Relaxed structures: Fm-3m AgBr(111) on P-3m1 Nd2O2S(0001)

2 cells of AgBr(111) on 2 of Nd2O2S(0001), with [1-10] along [11-20]; the film is strained by −2.5% and −2.5% in the plane and +3.9% along its normal. The learned potential PET-MAD placed the film on the substrate, for up to three pairs of terminations. DFT then relaxed up to 6 Å on each side of the interface, with the rest of the substrate held and the rest of the film rigid, and the same atoms of each slab alone.

The interface (14 Ag, 14 Br, 12 Nd, 12 O and 6 S atoms), relaxed in r2SCAN+rVV10:
58
Lattice="3.9576 0 0 0 6.8547 0 0 0 57.6" pbc="T T F"
O 3.953 2.282 7.213
O 1.974 5.71 7.213
Nd 1.973 1.139 7.811
Nd 3.952 4.567 7.811
S 3.954 0.002 9.804
S 1.975 3.429 9.804
Nd 3.951 2.282 11.783
Nd 1.972 5.709 11.783
O 1.979 1.143 12.456
O 0 4.57 12.456
O 0 2.285 14.213
O 1.979 5.712 14.213
Nd 1.979 1.143 14.829
Nd 0 4.57 14.829
S 0 0 16.738
S 1.979 3.427 16.738
Nd 0 2.285 18.648
Nd 1.979 5.712 18.648
O 1.979 1.143 19.264
O 0 4.57 19.264
O 0 2.285 21.021
O 1.979 5.712 21.021
Nd 1.979 1.139 21.643
Nd 0 4.573 21.638
S 1.979 3.425 23.547
S 0 0.002 23.556
Nd 3.952 2.323 25.454
Nd 1.987 5.673 25.493
O 1.973 1.155 26.012
O 0.009 4.558 25.986
Ag 1.663 0.949 28.213
Br 2.065 5.41 29
Br 3.756 2.526 29.053
Ag 0.002 6.751 30.553
Ag 1.771 3.355 30.937
Br 1.839 0.994 32.406
Br 3.788 4.503 32.546
Ag 3.803 2.196 34.203
Ag 1.825 5.623 34.203
Br 1.825 3.338 35.925
Br 3.803 6.766 35.925
Ag 1.825 1.053 37.647
Ag 3.803 4.481 37.647
Br 3.803 2.196 39.369
Br 1.825 5.623 39.369
Ag 1.825 3.338 41.091
Ag 3.803 6.766 41.091
Br 1.825 1.053 42.813
Br 3.803 4.481 42.813
Ag 3.803 2.196 44.535
Ag 1.825 5.623 44.535
Br 1.827 3.354 46.229
Br 3.808 6.758 46.292
Ag 3.804 4.518 47.992
Ag 1.821 0.989 48.091
Br 3.798 2.234 49.6
Ag 3.784 6.605 49.962
Br 1.814 4.963 50.231

The strained slab of Fm-3m AgBr(111) alone (14 Ag and 14 Br atoms), relaxed in r2SCAN+rVV10:
28
Lattice="3.9576 0 0 0 6.8547 0 0 0 35.84" pbc="T T F"
Br 3.773 2.818 7.05
Ag 1.792 1.208 7.437
Br 1.799 5.556 7.682
Ag 3.784 6.764 9.223
Ag 1.838 3.325 9.328
Br 1.826 1.069 10.984
Br 3.81 4.462 11.08
Ag 3.805 2.18 12.757
Ag 1.827 5.608 12.757
Br 1.827 3.323 14.479
Br 3.805 6.75 14.479
Ag 1.827 1.038 16.201
Ag 3.805 4.465 16.201
Br 3.805 2.18 17.922
Br 1.827 5.608 17.922
Ag 1.827 3.323 19.645
Ag 3.805 6.75 19.645
Br 1.827 1.038 21.367
Br 3.805 4.465 21.367
Ag 3.805 2.18 23.089
Ag 1.827 5.608 23.089
Br 1.829 3.339 24.783
Br 3.81 6.743 24.846
Ag 3.806 4.503 26.545
Ag 1.823 0.974 26.645
Br 3.8 2.218 28.154
Ag 3.786 6.59 28.516
Br 1.816 4.948 28.785

The interface (14 Ag, 14 Br, 12 Nd, 12 O and 6 S atoms), relaxed in r2SCAN+rVV10:
58
Lattice="3.9576 0 0 0 6.8547 0 0 0 60.48" pbc="T T F"
O 3.953 2.282 7.364
O 1.974 5.71 7.364
Nd 1.973 1.139 7.962
Nd 3.952 4.567 7.962
S 3.954 0.002 9.955
S 1.975 3.429 9.955
Nd 3.951 2.282 11.934
Nd 1.972 5.709 11.934
O 1.979 1.143 12.607
O 0 4.57 12.607
O 0 2.285 14.364
O 1.979 5.712 14.364
Nd 1.979 1.143 14.98
Nd 0 4.57 14.98
S 0 0 16.89
S 1.979 3.427 16.89
Nd 0 2.285 18.799
Nd 1.979 5.712 18.799
O 1.979 1.143 19.415
O 0 4.57 19.415
O 0 2.285 21.172
O 1.979 5.712 21.172
Nd 1.979 1.144 21.794
Nd 0.001 4.57 21.795
S 0.003 0.009 23.705
S 1.981 3.425 23.718
Nd 1.984 5.72 25.613
Nd 0.006 2.292 25.667
O 1.986 1.129 26.227
O 0.004 4.6 26.24
Br 0.067 2.312 28.971
Ag 2.041 1.094 30.375
Ag 0.037 4.305 30.582
Br 0.037 6.541 31.937
Br 2.022 3.171 32.453
Ag 2.025 5.543 33.928
Ag 0.045 1.949 33.972
Br 2.024 0.883 35.674
Br 0.046 4.31 35.674
Ag 2.024 3.168 37.396
Ag 0.046 6.595 37.396
Br 0.046 2.025 39.118
Br 2.024 5.453 39.118
Ag 2.024 0.883 40.84
Ag 0.046 4.31 40.84
Br 2.024 3.168 42.562
Br 0.046 6.595 42.562
Ag 0.046 2.025 44.284
Ag 2.024 5.453 44.284
Br 2.024 0.883 46.006
Br 0.046 4.31 46.006
Ag 2.022 3.312 47.742
Ag 0.049 6.447 47.77
Br 0.042 1.997 49.19
Br 2.019 5.511 49.821
Ag 2.024 0.96 51.116
Ag 0.065 3.902 51.306
Br 2.048 2.829 52.862

The strained slab of Fm-3m AgBr(111) alone (14 Ag and 14 Br atoms), relaxed in r2SCAN+rVV10:
28
Lattice="3.9576 0 0 0 6.8547 0 0 0 38.4" pbc="T T F"
Br 0.412 2.463 7.204
Ag 2.321 1.351 8.692
Ag 0.029 4.275 8.981
Br 3.903 6.587 10.246
Br 2.013 3.226 10.868
Ag 0.041 1.935 12.334
Ag 2.016 5.618 12.283
Br 2.016 0.915 14.052
Br 0.037 4.342 14.052
Ag 2.016 3.2 15.773
Ag 0.037 6.627 15.773
Br 0.037 2.057 17.495
Br 2.016 5.484 17.495
Ag 2.016 0.915 19.218
Ag 0.037 4.342 19.218
Br 2.016 3.2 20.939
Br 0.037 6.627 20.939
Ag 0.037 2.057 22.662
Ag 2.016 5.484 22.662
Br 2.016 0.915 24.384
Br 0.037 4.342 24.384
Ag 2.013 3.344 26.12
Ag 0.04 6.479 26.147
Br 0.034 2.029 27.567
Br 2.01 5.543 28.199
Ag 2.015 0.992 29.494
Ag 0.056 3.934 29.684
Br 2.04 2.86 31.24
